Relaxed crystal structures

SnO (Pmc21), relaxed in optB86b-vdW:
{"group": "Pmc2_1", "cell": {"a": 3.361, "b": 6.765, "c": 6.693}, "sites": [["Sn", "2a", 0, 0.3222, 0.038], ["Sn", "2b", 0.5, 0.1619, 0.5299], ["O", "2b", 0.5, 0.256, 0.2245], ["O", "2a", 0, 0.9783, 0.4508]]}

Li2O2 (P63/mmc), relaxed in optB86b-vdW:
{"group": "P6_3/mmc", "cell": {"a": 3.135, "c": 7.628}, "sites": [["Li", "2a", 0, 0, 0], ["Li", "2c", "1/3", "2/3", 0.25], ["O", "4f", "1/3", "2/3", 0.6486]]}

LiO2 (C2/m), relaxed in optB86b-vdW:
{"group": "C2/m", "cell": {"a": 7.055, "b": 5.886, "c": 3.584, "beta": 116.09}, "sites": [["Li", "4g", 0, 0.248, 0], ["O", "4i", 0.2009, 0, 0.2406], ["O", "4i", 0.3889, 0, 0.2245]]}

LiO2 (C2/m), relaxed in r2SCAN+rVV10:
{"group": "C2/m", "cell": {"a": 7.133, "b": 5.838, "c": 3.558, "beta": 119.24}, "sites": [["Li", "4g", 0, 0.2478, 0], ["O", "4i", 0.2046, 0, 0.2291], ["O", "4i", 0.3922, 0, 0.2244]]}
